Relaxed point defects in LiSiAlTeSe3 (P1)

Each is one defect in a periodic cell, named by the atoms that it adds and removes. Nearby atoms may have rearranged, and its site needn't be the most stable one. Unless it was free, the lattice is the bulk crystal's, which may come from another functional.

One Se vacancy (Al7Li7Se20Si7Te7, charge +2), loosely relaxed in r2SCAN+rVV10:
48
Lattice="-3.2356 -8.6543 5.1997 -9.0604 2.963 5.1916 -5.6817 0.0285 -10.2898" pbc="T T T"
Se -7.126 -1.203 -8.865
Se -7.148 -4.306 -6.413
Se -10.356 -1.134 -6.351
Li -8.853 -2.842 -5.105
Si -11.672 0.233 -5.06
Si -5.689 0.176 -5.061
Se -10.463 -4.213 -3.662
Te -13.168 -1.257 -3.699
Se -10.39 1.54 -3.694
Te -7.191 -7.093 -3.626
Te -7.065 -1.328 -3.606
Al -2.862 0.24 -2.479
Al -8.953 -5.59 -2.396
Al -8.889 0.147 -2.436
Al -14.796 0.243 -2.328
Se -4.214 -1.457 -1.293
Se -10.275 -7.223 -1.215
Se -13.513 -3.964 -1.17
Se -7.568 -4.028 -1.191
Se -10.259 -1.446 -1.249
Se -13.404 1.801 -1.17
Li -12.01 -5.795 -0.005
Li -6.073 -5.69 0.028
Li -11.922 0.047 0.015
Li -6.033 0.063 -0.029
Si -8.89 -2.675 0.092
Si -14.884 -2.635 0.105
Si -3.17 -2.211 0.498
Se -7.662 -7.11 1.478
Se -13.548 -1.359 1.505
Se -7.599 -1.356 1.454
Te -4.182 -4.151 1.565
Te -10.227 1.531 1.64
Te -10.184 -4.232 1.65
Al -12.426 -3.249 2.323
Al -6.091 -2.687 2.766
Se -7.296 1.465 3.845
Se -4.697 -6.878 3.9
Se -7.366 -4.377 3.868
Se -10.756 -6.921 3.96
Se -13.503 -4.407 4.064
Li -9.054 -3.039 5.129
Si -12.049 -5.661 5.344
Si -6.017 -5.592 5.269
Se -10.774 -4.22 6.599
Te -7.458 -7.07 6.679
Al -9.209 -5.551 7.89
Li -12.198 -5.625 10.173

One Se vacancy (Al7Li7Se20Si7Te7, charge -2), relaxed in r2SCAN+rVV10:
48
Lattice="-3.2356 -8.6543 5.1997 -9.0604 2.963 5.1916 -5.6817 0.0285 -10.2898" pbc="T T T"
Se -7.263 -4.395 -6.617
Se -4.446 -1.314 -6.281
Se -10.398 -1.138 -6.335
Li -8.837 -2.929 -5.26
Si -5.718 0.16 -5.077
Si -11.702 0.216 -5.008
Se -10.447 -4.239 -3.701
Te -7.176 -1.319 -3.652
Se -10.38 1.551 -3.7
Te -7.01 -6.858 -3.636
Te -13.106 -1.244 -3.554
Al -2.876 0.11 -2.484
Al -8.882 -5.568 -2.431
Al -8.956 0.147 -2.371
Al -14.971 0.236 -2.403
Se -4.219 -1.517 -1.317
Se -10.249 -7.158 -1.218
Se -13.515 -4.012 -1.167
Se -7.559 -3.984 -1.206
Se -7.507 1.674 -1.229
Se -10.296 -1.418 -1.13
Li -6.032 -5.849 -0.185
Li -5.961 -0.037 -0.076
Li -11.969 -5.616 0.094
Si -2.839 -2.727 0.086
Si -14.605 -2.23 0.075
Li -17.862 -5.564 0.169
Si -8.895 -2.711 0.157
Li -12.476 -0.466 0.399
Se -7.619 -7.166 1.437
Te -4.383 -4.189 1.447
Se -7.577 -1.325 1.449
Se -1.644 -1.297 1.428
Te -10.279 1.541 1.447
Te -10.219 -4.137 1.673
Al -12.127 -2.326 2.543
Al -6.093 -2.703 2.719
Se -4.743 -6.978 3.943
Se -7.398 -4.34 3.929
Se -13.233 -4.216 3.886
Se -7.349 1.47 3.935
Se -10.527 -1.111 4.134
Li -9.165 -2.909 5.247
Si -12.062 -5.584 5.261
Si -6.049 -5.622 5.262
Te -7.495 -7.106 6.671
Se -10.761 -4.302 6.664
Al -9.204 -5.575 7.971

One Se vacancy (Al7Li7Se20Si7Te7, charge +1, atomic moments summing to 0.5 μB), loosely relaxed in r2SCAN+rVV10:
48
Lattice="-3.2356 -8.6543 5.1997 -9.0604 2.963 5.1916 -5.6817 0.0285 -10.2898" pbc="T T T"
Se -7.145 -4.335 -6.434
Se -10.38 -1.155 -6.333
Li -8.862 -2.871 -5.157
Si -5.685 0.184 -5.075
Si -11.68 0.214 -5.046
Se -10.459 -4.234 -3.671
Se -10.393 1.536 -3.689
Te -7.193 -7.097 -3.636
Te -13.139 -1.26 -3.642
Te -7.092 -1.323 -3.649
Al -8.947 -5.596 -2.395
Al -8.885 0.145 -2.441
Al -2.901 0.218 -2.447
Al -14.836 0.265 -2.365
Se -4.167 -1.515 -1.376
Se -10.277 -7.199 -1.206
Se -13.513 -3.997 -1.17
Se -7.557 -4.03 -1.203
Se -10.244 -1.448 -1.237
Se -13.412 1.777 -1.154
Li -5.963 -0.046 -0.129
Li -12 -5.802 0.022
Li -11.907 0.063 0.027
Li -6.016 -5.647 0.052
Si -8.858 -2.672 0.095
Si -14.881 -2.647 0.095
Si -3.509 -1.78 0.798
Se -1.363 -1.284 1.339
Se -7.637 -7.11 1.442
Te -4.167 -4.098 1.526
Se -13.545 -1.358 1.489
Se -7.562 -1.376 1.459
Te -10.179 -4.219 1.644
Te -10.22 1.56 1.629
Al -12.412 -3.229 2.326
Al -6.057 -2.771 2.751
Se -4.71 -6.88 3.89
Se -7.405 -4.374 3.918
Se -7.305 1.456 3.864
Se -10.733 -6.945 3.96
Se -13.486 -4.399 4.056
Li -9.049 -2.993 5.177
Si -12.031 -5.67 5.331
Si -6.028 -5.611 5.263
Se -10.761 -4.236 6.603
Te -7.46 -7.105 6.671
Al -9.21 -5.587 7.888
Li -12.231 -5.634 10.167

One Se vacancy (Al7Li7Se20Si7Te7, charge -1, atomic moments summing to 0.5 μB), relaxed in r2SCAN+rVV10:
48
Lattice="-3.2356 -8.6543 5.1997 -9.0604 2.963 5.1916 -5.6817 0.0285 -10.2898" pbc="T T T"
Se -7.115 -4.381 -6.451
Se -10.382 -1.12 -6.355
Se -4.407 -1.294 -6.289
Li -8.832 -2.914 -5.251
Si -5.709 0.15 -5.072
Si -11.704 0.226 -5.041
Se -10.437 -4.233 -3.702
Se -10.399 1.563 -3.716
Te -7.014 -6.922 -3.607
Te -13.116 -1.256 -3.61
Te -7.18 -1.305 -3.643
Al -2.902 0.129 -2.455
Al -8.887 -5.585 -2.437
Al -14.916 0.228 -2.395
Al -8.952 0.185 -2.39
Se -10.237 -7.209 -1.254
Se -4.256 -1.51 -1.307
Se -13.48 -4.01 -1.162
Se -7.574 -4.008 -1.181
Se -10.293 -1.399 -1.155
Li -5.98 0 -0.069
Li -6.059 -5.794 -0.041
Li -11.988 -5.717 0.005
Li -17.872 -5.577 0.139
Si -8.902 -2.685 0.135
Si -2.877 -2.736 0.067
Si -14.508 -2.347 0.217
Li -12.361 -0.323 0.326
Se -1.612 -1.353 1.388
Se -7.583 -1.337 1.449
Se -7.658 -7.161 1.471
Te -4.317 -4.201 1.516
Te -10.254 1.589 1.488
Te -10.289 -4.147 1.602
Al -12.17 -2.554 2.626
Al -6.075 -2.7 2.724
Se -13.365 -4.267 3.931
Se -7.399 -4.329 3.91
Se -7.348 1.488 3.904
Se -4.755 -6.97 3.955
Se -10.755 -6.931 3.971
Se -10.651 -1.13 3.969
Li -9.17 -2.872 5.15
Si -12.051 -5.555 5.288
Si -6.055 -5.603 5.263
Se -10.755 -4.233 6.642
Te -7.499 -7.077 6.679
Al -9.213 -5.539 7.957

One Te vacancy (Al7Li7Se21Si7Te6, charge +2), loosely relaxed in r2SCAN+rVV10:
48
Lattice="-3.2356 -8.6543 5.1997 -9.0604 2.963 5.1916 -5.6817 0.0285 -10.2898" pbc="T T T"
Se -7.027 -4.446 -6.503
Se -4.385 -1.072 -6.488
Se -10.342 -1.129 -6.32
Li -8.814 -2.887 -5.182
Si -5.675 0.174 -5.063
Si -11.656 0.192 -5.001
Se -10.531 -4.172 -3.698
Te -7.105 -1.329 -3.67
Te -13.12 -1.27 -3.565
Se -10.44 1.535 -3.61
Al -14.85 0.323 -2.46
Al -2.925 0.144 -2.421
Al -8.843 0.189 -2.423
Al -9.476 -5.202 -1.866
Se -10.32 -7.301 -1.299
Se -4.272 -1.52 -1.291
Se -7.525 -4.069 -1.218
Se -10.155 -1.432 -1.219
Se -13.553 -4.284 -1.034
Si -14.296 -2.353 -0.331
Li -0.158 -0.143 -0.091
Li -5.974 0.013 -0.082
Li -11.874 0.203 -0.12
Li -6.019 -5.81 0.076
Si -2.932 -2.777 0.072
Si -8.77 -2.639 0.133
Li -11.965 -5.968 0.184
Se -1.713 -1.39 1.438
Se -13.496 -1.272 1.42
Se -7.68 -7.134 1.505
Te -10.216 -4.184 1.476
Se -7.525 -1.316 1.486
Te -10.212 1.643 1.518
Te -4.291 -4.247 1.581
Al -11.961 -2.686 2.734
Al -6.049 -2.717 2.774
Se -10.72 -6.873 3.948
Se -7.436 -4.328 3.917
Se -13.405 -4.24 3.856
Se -10.621 -1.111 3.945
Se -4.778 -6.941 4.012
Se -7.381 1.439 3.993
Si -12.078 -5.539 5.228
Li -9.153 -2.863 5.166
Si -6.144 -5.614 5.294
Se -10.794 -4.217 6.606
Te -7.515 -7.132 6.724
Al -9.36 -5.671 7.837

One Te vacancy (Al7Li7Se21Si7Te6, charge -2), relaxed in r2SCAN+rVV10:
48
Lattice="-3.2356 -8.6543 5.1997 -9.0604 2.963 5.1916 -5.6817 0.0285 -10.2898" pbc="T T T"
Se -4.43 -1.09 -6.439
Se -7.119 -4.342 -6.308
Se -10.424 -1.083 -6.335
Li -8.902 -2.931 -5.121
Si -5.762 0.191 -5.054
Si -11.734 0.282 -5.017
Li -8.565 -8.147 -4.615
Se -10.385 1.577 -3.692
Se -10.524 -4.284 -3.635
Te -7.089 -1.357 -3.581
Te -13.113 -1.226 -3.576
Al -8.829 -5.995 -2.757
Al -8.877 0.176 -2.459
Al -2.842 0.159 -2.425
Al -14.912 0.225 -2.308
Se -7.648 -4.183 -1.332
Se -13.455 -3.953 -1.349
Se -4.182 -1.489 -1.285
Se -10.205 -1.42 -1.257
Se -10.374 -7.19 -1.068
Li -5.989 -0.021 -0.14
Li -6.093 -5.704 -0.02
Li -12.064 -5.628 -0.029
Si -8.836 -2.777 0.009
Li -12.054 0.022 -0.041
Si -2.838 -2.707 0.109
Si -15.015 -3 0.267
Se -13.575 -1.402 1.425
Se -7.564 -1.374 1.365
Se -1.548 -1.35 1.411
Se -7.621 -7.17 1.493
Te -10.282 -4.156 1.531
Te -4.304 -4.181 1.53
Te -10.223 1.593 1.469
Al -6.085 -2.681 2.722
Al -12.038 -2.615 2.72
Se -10.753 -6.897 3.942
Se -7.411 -4.325 3.881
Se -13.39 -4.232 3.925
Se -4.694 -6.97 4.019
Se -10.619 -1.13 3.991
Se -7.373 1.677 4.061
Li -9.125 -2.864 5.192
Si -6.065 -5.583 5.265
Si -12.063 -5.547 5.256
Te -7.533 -7.131 6.611
Se -10.755 -4.247 6.616
Al -9.169 -5.566 7.908

One Te vacancy (Al7Li7Se21Si7Te6, charge +1, atomic moments summing to 0.5 μB), loosely relaxed in r2SCAN+rVV10:
48
Lattice="-3.2356 -8.6543 5.1997 -9.0604 2.963 5.1916 -5.6817 0.0285 -10.2898" pbc="T T T"
Se -6.991 -4.43 -6.463
Se -4.404 -1.108 -6.462
Se -10.328 -1.149 -6.334
Li -8.754 -2.929 -5.213
Si -5.693 0.156 -5.059
Si -11.655 0.189 -5.035
Se -10.496 -4.186 -3.739
Te -13.109 -1.265 -3.602
Te -7.122 -1.329 -3.639
Se -10.446 1.536 -3.633
Al -2.918 0.143 -2.436
Al -8.881 0.19 -2.418
Al -14.886 0.277 -2.445
Al -9.521 -5.204 -1.863
Se -10.351 -7.304 -1.277
Se -4.264 -1.504 -1.294
Se -7.57 -4.067 -1.22
Se -10.191 -1.415 -1.187
Se -13.542 -4.286 -0.989
Si -13.964 -2.097 -0.559
Li -5.979 0.004 -0.093
Li -6.017 -5.81 0.028
Si -2.916 -2.756 0.067
Si -8.806 -2.644 0.144
Li -12.032 0.089 0.052
Li -12.004 -5.906 0.17
Se -1.674 -1.372 1.408
Se -7.675 -7.141 1.483
Te -10.242 -4.169 1.506
Te -4.298 -4.238 1.545
Se -7.535 -1.317 1.475
Te -10.223 1.618 1.52
Se -13.633 -1.339 1.582
Al -12.01 -2.654 2.742
Al -6.047 -2.715 2.754
Se -13.382 -4.27 3.891
Se -7.428 -4.322 3.909
Se -7.346 1.434 3.933
Se -10.732 -6.897 3.96
Se -4.774 -6.936 3.983
Se -10.619 -1.13 3.977
Li -9.186 2.806 5.039
Li -9.153 -2.874 5.199
Si -12.061 -5.553 5.263
Si -6.139 -5.623 5.282
Se -10.783 -4.221 6.633
Te -7.528 -7.134 6.688
Al -9.283 -5.609 7.884

One Te vacancy (Al7Li7Se21Si7Te6, charge -1, atomic moments summing to 0.5 μB), relaxed in r2SCAN+rVV10:
48
Lattice="-3.2356 -8.6543 5.1997 -9.0604 2.963 5.1916 -5.6817 0.0285 -10.2898" pbc="T T T"
Se -10.456 -1.094 -6.362
Se -7.188 -4.326 -6.283
Li -8.91 -2.815 -5.176
Si -5.636 0.205 -5.131
Si -11.748 0.239 -5
Li -8.668 -8.341 -4.663
Se -10.357 1.573 -3.757
Se -10.457 -4.239 -3.655
Te -7.069 -1.272 -3.69
Te -13.112 -1.291 -3.547
Al -8.699 -5.69 -2.707
Al -8.847 0.209 -2.483
Al -2.835 0.145 -2.42
Al -14.901 0.18 -2.301
Se -10.136 -7.15 -1.289
Se -7.502 -4.046 -1.311
Se -4.208 -1.457 -1.258
Se -10.173 -1.408 -1.291
Se -13.419 1.813 -1.29
Se -13.652 -3.957 -1.156
Li -12.041 -5.697 -0.17
Li -6.02 -5.733 -0.039
Si -8.846 -2.742 0.022
Li -12.049 -0.034 -0.03
Li -5.965 0.019 -0.045
Si -2.876 -2.739 0.095
Si -15.173 -2.879 0.396
Se -7.586 -1.382 1.397
Se -7.565 -7.149 1.458
Te -10.299 -4.183 1.473
Te -4.318 -4.215 1.526
Se -13.639 -1.392 1.494
Se -1.596 -1.418 1.454
Te -10.231 1.564 1.482
Al -12.061 -2.659 2.71
Al -6.101 -2.721 2.717
Se -7.414 -4.353 3.911
Se -13.396 -4.286 3.898
Se -10.726 -6.899 3.954
Se -10.651 -1.149 3.964
Se -4.702 -6.979 4.062
Se -7.424 1.595 4.064
Li -9.156 -2.877 5.183
Si -12.073 -5.577 5.26
Si -6.06 -5.587 5.299
Se -10.799 -4.245 6.62
Te -7.503 -7.083 6.726
Al -9.264 -5.562 7.954

One Al vacancy (Al6Li7Se21Si7Te7, charge -3), relaxed in r2SCAN+rVV10:
48
Lattice="-3.2356 -8.6543 5.1997 -9.0604 2.963 5.1916 -5.6817 0.0285 -10.2898" pbc="T T T"
Se -7.153 -4.366 -6.501
Se -4.38 -1.197 -6.369
Se -10.379 -1.177 -6.33
Li -8.81 -2.901 -5.204
Si -5.671 0.19 -5.075
Si -11.671 0.196 -5.021
Te -7.261 -7.095 -3.699
Se -10.44 -4.23 -3.694
Te -7.092 -1.316 -3.667
Se -10.374 1.527 -3.693
Te -13.153 -1.275 -3.644
Al -2.902 0.113 -2.474
Al -8.913 -5.586 -2.397
Al -8.851 0.165 -2.404
Al -14.875 0.265 -2.395
Se -7.518 -4.027 -1.253
Se -10.174 -1.44 -1.239
Se -4.26 -1.361 -1.182
Se -7.489 1.677 -1.17
Se -10.274 -7.13 -1.14
Se -13.562 -4.001 -1.144
Li -5.88 -5.85 -0.213
Li -5.972 0.047 0.031
Si -2.843 -2.705 0.077
Li -11.944 -5.531 0.229
Si -8.889 -2.792 0.167
Si -14.83 -2.544 0.172
Li -11.987 -0.101 0.158
Se -7.574 -7.128 1.413
Se -7.537 -1.372 1.417
Te -4.345 -4.193 1.489
Se -13.598 -1.398 1.533
Se -1.647 -1.31 1.513
Te -10.173 1.529 1.624
Te -10.344 -3.934 1.695
Al -6.093 -2.741 2.72
Se -4.771 -6.953 3.934
Se -13.261 -4.352 3.853
Se -7.432 -4.343 3.936
Se -10.782 -1.035 3.94
Se -7.306 1.445 3.9
Li -9.378 -2.798 4.973
Li -9.12 2.887 5.111
Si -12.15 -5.59 5.246
Si -6.062 -5.601 5.265
Se -10.764 -4.28 6.601
Te -7.468 -7.065 6.736
Al -9.244 -5.541 7.922

One Al vacancy (Al6Li7Se21Si7Te7, charge -2, atomic moments summing to 0.6 μB), loosely relaxed in r2SCAN+rVV10:
48
Lattice="-3.2356 -8.6543 5.1997 -9.0604 2.963 5.1916 -5.6817 0.0285 -10.2898" pbc="T T T"
Se -7.065 -4.341 -6.386
Se -4.374 -1.177 -6.367
Se -10.395 -1.154 -6.348
Li -8.844 -2.888 -5.205
Si -5.671 0.183 -5.059
Si -11.691 0.193 -5.02
Se -10.48 -4.238 -3.713
Te -7.095 -1.334 -3.659
Se -10.401 1.536 -3.687
Te -7.194 -7.065 -3.637
Te -13.136 -1.286 -3.613
Al -2.892 0.101 -2.469
Al -8.957 -5.589 -2.412
Al -8.833 0.203 -2.432
Al -14.85 0.271 -2.395
Se -10.197 -1.383 -1.281
Se -13.559 -4.085 -1.207
Se -7.614 -4.065 -1.151
Se -4.244 -1.402 -1.198
Se -10.282 -7.149 -1.135
Li -5.876 -5.852 -0.163
Li -5.998 0.013 -0.015
Li -0.044 -0.045 -0.019
Si -8.961 -2.707 0.143
Si -2.816 -2.7 0.092
Li -11.939 0.026 0.081
Li -12.016 -5.63 0.168
Si -14.726 -2.63 0.153
Se -7.58 -7.134 1.431
Se -7.584 -1.375 1.436
Te -4.305 -4.193 1.51
Se -13.216 -1.642 1.468
Se -1.651 -1.307 1.552
Te -10.153 1.537 1.606
Te -10.66 -3.748 1.655
Al -6.084 -2.74 2.707
Se -4.78 -6.951 3.941
Se -13.28 -4.351 3.857
Se -7.46 -4.31 3.916
Se -7.352 1.435 3.92
Se -10.705 -6.931 3.986
Se -10.692 -1 3.976
Li -9.335 -2.778 5.057
Si -12.133 -5.574 5.241
Si -6.107 -5.608 5.239
Se -10.77 -4.266 6.605
Te -7.485 -7.101 6.704
Al -9.289 -5.604 7.886

One Si vacancy (Al7Li7Se21Si6Te7, charge -4), loosely relaxed in r2SCAN+rVV10:
48
Lattice="-3.2356 -8.6543 5.1997 -9.0604 2.963 5.1916 -5.6817 0.0285 -10.2898" pbc="T T T"
Se -7.231 -4.252 -6.506
Se -10.353 -1.212 -6.272
Se -4.496 -1.16 -6.345
Li -8.787 -3.041 -5.114
Si -5.762 0.203 -5.051
Si -11.707 0.161 -4.985
Se -10.393 1.528 -3.682
Te -7.226 -6.925 -3.56
Se -10.574 -4.287 -3.649
Te -7.094 -1.333 -3.56
Te -13.097 -1.205 -3.431
Al -2.833 0.215 -2.526
Al -9.063 -5.752 -2.431
Al -8.908 0.158 -2.416
Al -15.054 0.277 -2.314
Se -4.123 -1.434 -1.362
Se -7.738 -4.007 -1.295
Se -13.55 -4.074 -1.158
Se -10.262 -1.367 -1.156
Se -7.46 1.669 -1.241
Se -10.457 -7.156 -1.026
Li -6.141 -5.87 -0.632
Li -5.966 -0.114 -0.195
Li -17.77 -5.53 0.085
Li -12.12 -5.528 0.123
Si -8.898 -2.687 0.129
Si -2.808 -2.666 0.07
Li -12.199 -0.039 0.107
Te -4.437 -4.166 1.275
Se -1.544 -1.242 1.306
Se -7.571 -7.094 1.356
Se -7.535 -1.339 1.421
Te -10.24 1.585 1.449
Te -10.229 -4.124 1.64
Se -13.511 -1.364 1.636
Al -6.048 -2.723 2.719
Al -11.965 -2.491 2.782
Se -4.706 -6.876 3.868
Se -13.188 -4.321 3.903
Se -7.426 -4.292 3.935
Se -7.292 1.393 3.894
Se -10.49 -1.145 4.15
Si -6.078 -5.632 5.234
Si -11.958 -5.602 5.303
Li -9.092 -2.872 5.481
Te -7.53 -7.199 6.526
Se -10.706 -4.361 6.729
Al -9.043 -5.639 8.014

One Si vacancy (Al7Li7Se21Si6Te7, charge -3, atomic moments summing to 0.6 μB), relaxed in r2SCAN+rVV10:
48
Lattice="-3.2356 -8.6543 5.1997 -9.0604 2.963 5.1916 -5.6817 0.0285 -10.2898" pbc="T T T"
Se -7.258 -4.258 -6.399
Se -4.464 -1.155 -6.419
Se -10.396 -1.183 -6.303
Li -8.833 -2.905 -5.168
Si -5.709 0.214 -5.091
Si -11.739 0.16 -4.983
Se -10.513 -4.258 -3.673
Se -10.379 1.525 -3.72
Te -7.097 -1.285 -3.616
Te -7.039 -6.954 -3.547
Te -13.126 -1.252 -3.451
Al -8.928 -5.621 -2.461
Al -2.829 0.207 -2.521
Al -8.899 0.181 -2.418
Al -15.062 0.218 -2.291
Se -4.156 -1.424 -1.364
Se -7.649 -3.94 -1.265
Se -10.308 -7.135 -1.17
Se -10.262 -1.364 -1.175
Se -7.445 1.671 -1.227
Se -13.655 -4.061 -1.05
Li -6.041 -5.776 -0.48
Li -5.954 -0.084 -0.119
Li -12.09 -5.598 -0.014
Si -2.838 -2.679 0.048
Li -17.797 -5.54 0.08
Si -8.914 -2.672 0.13
Li -12.276 -0.12 0.132
Se -7.546 -7.087 1.343
Te -4.393 -4.181 1.332
Se -1.553 -1.305 1.319
Se -7.568 -1.339 1.445
Te -10.242 1.556 1.478
Te -10.282 -4.137 1.59
Se -13.694 -1.429 1.733
Al -6.066 -2.731 2.711
Al -12.041 -2.56 2.794
Se -4.695 -6.891 3.894
Se -13.224 -4.363 3.943
Se -7.414 -4.322 3.93
Se -7.325 1.406 3.905
Se -10.552 -1.158 4.081
Si -6.061 -5.633 5.25
Si -11.96 -5.63 5.325
Li -9.116 -2.888 5.365
Te -7.493 -7.18 6.593
Se -10.707 -4.348 6.712
Al -9.075 -5.625 8.022

One interstitial Se atom (Al7Li7Se22Si7Te7, charge -2), loosely relaxed in r2SCAN+rVV10:
50
Lattice="-3.2356 -8.6543 5.1997 -9.0604 2.963 5.1916 -5.6817 0.0285 -10.2898" pbc="T T T"
Se -7.304 -1.504 -8.627
Se -10.62 -1.18 -6.425
Se -6.971 -4.432 -6.282
Se -4.372 -1.102 -6.234
Li -9.098 -3.103 -5.58
Si -11.805 0.189 -5.013
Si -5.536 0.469 -4.901
Te -7.712 -1.149 -4.278
Se -10.539 -4.194 -3.769
Se -10.576 1.595 -3.683
Te -7.233 -7.113 -3.575
Te -13.116 -1.284 -3.494
Se -5.095 -0.069 -2.698
Al -8.946 -5.461 -2.474
Al -9.014 0.147 -2.522
Al -14.759 0.263 -2.158
Se -7.644 -3.672 -1.565
Se -10.191 -7.068 -1.231
Se -7.568 1.604 -1.195
Se -13.497 -4.146 -1.138
Se -10.38 -1.296 -1.13
Se -4.237 -2.167 -0.9
Li -5.453 -4.701 -0.675
Li -5.851 -0.26 -0.147
Si -8.931 -2.645 -0.007
Li -12.032 -5.875 0.065
Li -0.127 -0.143 0.1
Si -14.741 -2.787 0.231
Li -12.03 0.177 0.221
Si -2.793 -3.091 0.439
Se -7.03 -6.517 0.482
Te -10.192 -4.254 1.443
Se -7.602 -1.418 1.392
Se -13.476 -1.442 1.612
Te -10.345 1.769 1.66
Te -4.216 -4.477 2
Al -6.181 -7.852 2.227
Al -6.208 -2.869 2.697
Al -11.787 -2.738 2.809
Se -7.547 -4.474 3.922
Se -13.219 -4.257 3.917
Se -7.49 1.435 3.954
Se -4.924 -7.132 4.147
Se -10.443 -1.314 4.199
Si -12.059 -5.65 5.3
Si -6.177 -5.652 5.332
Li -9.039 -3.017 5.352
Te -7.551 -7.197 6.748
Se -10.737 -4.334 6.669
Al -9.29 -5.694 7.987

One interstitial Se atom (Al7Li7Se22Si7Te7, charge -1, atomic moments summing to 0.6 μB), loosely relaxed in r2SCAN+rVV10:
50
Lattice="-3.2356 -8.6543 5.1997 -9.0604 2.963 5.1916 -5.6817 0.0285 -10.2898" pbc="T T T"
Se -10.53 -1.183 -6.422
Se -7.034 -4.423 -6.322
Se -4.374 -1.163 -6.254
Li -9.074 -3.063 -5.435
Si -11.761 0.179 -5.039
Si -5.53 0.341 -4.867
Te -7.541 -1.293 -4.042
Se -10.554 -4.217 -3.706
Se -10.501 1.554 -3.71
Te -7.242 -7.127 -3.564
Te -13.123 -1.285 -3.547
Se -4.91 -0.12 -2.593
Al -8.996 0.127 -2.471
Al -9.015 -5.56 -2.426
Al -14.793 0.243 -2.224
Se -7.719 -3.767 -1.502
Se -10.223 -7.186 -1.168
Se -7.531 1.633 -1.241
Se -13.507 -4.092 -1.132
Se -10.388 -1.308 -1.117
Se -4.552 -2.17 -0.761
Li -5.521 -4.795 -0.717
Li -12.031 -5.841 0.038
Si -8.964 -2.658 0.04
Li -5.971 -0.099 -0.03
Li -0.078 -0.141 0.041
Si -14.801 -2.761 0.215
Li -12.017 0.17 0.227
Si -2.827 -3.019 0.349
Se -7.085 -6.583 0.564
Se -7.65 -1.42 1.447
Te -10.233 -4.26 1.475
Se -1.636 -1.497 1.58
Se -13.535 -1.413 1.598
Te -10.253 1.76 1.614
Te -4.228 -4.457 1.877
Al -6.016 -7.862 2.232
Al -6.171 -2.842 2.704
Al -11.866 -2.73 2.767
Se -7.518 -4.45 3.905
Se -13.258 -4.272 3.908
Se -7.426 1.435 3.917
Se -4.808 -7.026 4.118
Se -10.529 -1.197 4.063
Li -9.069 -2.918 5.221
Si -12.004 -5.611 5.26
Si -6.157 -5.627 5.313
Se -10.687 -4.29 6.61
Te -7.51 -7.173 6.739
Al -9.253 -5.653 7.96

One interstitial Te atom (Al7Li7Se21Si7Te8, charge -2), loosely relaxed in r2SCAN+rVV10:
50
Lattice="-3.2356 -8.6543 5.1997 -9.0604 2.963 5.1916 -5.6817 0.0285 -10.2898" pbc="T T T"
Se -10.599 -1.001 -6.394
Se -7.044 -4.276 -6.329
Se -4.495 -1.083 -6.301
Li -8.616 -2.312 -5.229
Te -8.065 0.825 -4.957
Si -11.858 0.314 -4.931
Li -9.031 -8.287 -4.558
Si -5.857 -0.284 -4.607
Se -10.367 -3.921 -3.996
Te -13.24 -1.316 -3.667
Te -6.86 -6.821 -3.624
Se -10.827 1.484 -3.303
Te -6.842 -1.947 -3.017
Al -8.755 -5.25 -2.798
Al -8.767 0.047 -2.569
Se -9.944 -7.121 -2.382
Al -2.871 0.065 -2.275
Al -14.804 0.25 -2.341
Se -13.455 -3.967 -1.354
Se -10.182 -1.475 -1.277
Se -7.563 1.708 -1.173
Li -11.383 -5.477 -1.019
Se -4.15 -1.538 -1.047
Se -7.671 -4.26 -0.875
Li -11.78 0.232 -0.314
Si -14.561 -2.528 0.047
Li -6.046 -0.033 -0.049
Si -2.872 -2.889 0.237
Si -8.965 -2.718 0.192
Li -6.172 -5.99 0.266
Se -13.175 -1.219 1.296
Te -10.393 -4.264 1.518
Se -1.674 -1.481 1.538
Se -7.677 -1.34 1.497
Te -10.25 1.552 1.56
Se -7.773 -7.384 1.734
Te -4.394 -4.265 1.667
Al -12.061 -2.727 2.779
Al -6.194 -2.701 2.778
Se -7.486 -4.397 3.883
Se -13.441 -4.279 4.036
Se -10.656 -1.235 4.048
Se -4.747 -6.977 4.064
Se -7.496 1.662 4.08
Li -9.21 -2.997 5.176
Si -12.082 -5.604 5.341
Si -6.048 -5.525 5.295
Te -7.558 -7.008 6.708
Se -10.844 -4.219 6.691
Al -9.322 -5.552 7.982

One interstitial Te atom (Al7Li7Se21Si7Te8, charge -1, atomic moments summing to 0.6 μB), loosely relaxed in r2SCAN+rVV10:
50
Lattice="-3.2356 -8.6543 5.1997 -9.0604 2.963 5.1916 -5.6817 0.0285 -10.2898" pbc="T T T"
Se -10.594 -1.041 -6.39
Se -7.098 -4.276 -6.324
Se -4.425 -1.143 -6.311
Li -8.675 -2.408 -5.234
Te -7.88 0.722 -5.138
Si -11.847 0.284 -4.955
Li -9.009 -8.393 -4.619
Si -5.698 -0.297 -4.603
Se -10.427 -3.935 -3.908
Te -6.939 -6.846 -3.594
Te -13.21 -1.318 -3.629
Se -10.717 1.517 -3.425
Te -6.912 -1.816 -3.012
Al -8.765 -5.212 -2.728
Al -8.816 0.153 -2.556
Se -9.923 -7.145 -2.322
Al -2.831 0.083 -2.259
Al -14.824 0.23 -2.334
Se -13.521 -3.954 -1.322
Se -10.175 -1.453 -1.276
Se -4.163 -1.513 -1.07
Li -11.42 -5.359 -1.014
Se -7.617 -4.208 -0.884
Li -11.802 0.15 -0.208
Li -6.051 -0.013 -0.011
Si -14.644 -2.533 0.071
Li -6.133 -5.999 0.199
Si -2.892 -2.888 0.207
Si -8.952 -2.694 0.191
Se -13.293 -1.222 1.361
Te -10.413 -4.253 1.472
Se -1.678 -1.498 1.526
Se -7.689 -1.331 1.521
Te -4.402 -4.271 1.641
Te -10.235 1.561 1.562
Se -7.713 -7.35 1.72
Al -12.072 -2.722 2.774
Al -6.203 -2.725 2.767
Se -7.498 -4.403 3.9
Se -10.767 -6.923 4
Se -13.437 -4.301 3.998
Se -10.659 -1.228 4.029
Se -4.723 -6.957 4.102
Se -7.503 1.627 4.076
Li -9.203 -2.964 5.203
Si -12.08 -5.598 5.321
Si -6.073 -5.532 5.308
Te -7.559 -7.008 6.743
Se -10.851 -4.218 6.677
Al -9.351 -5.557 7.983
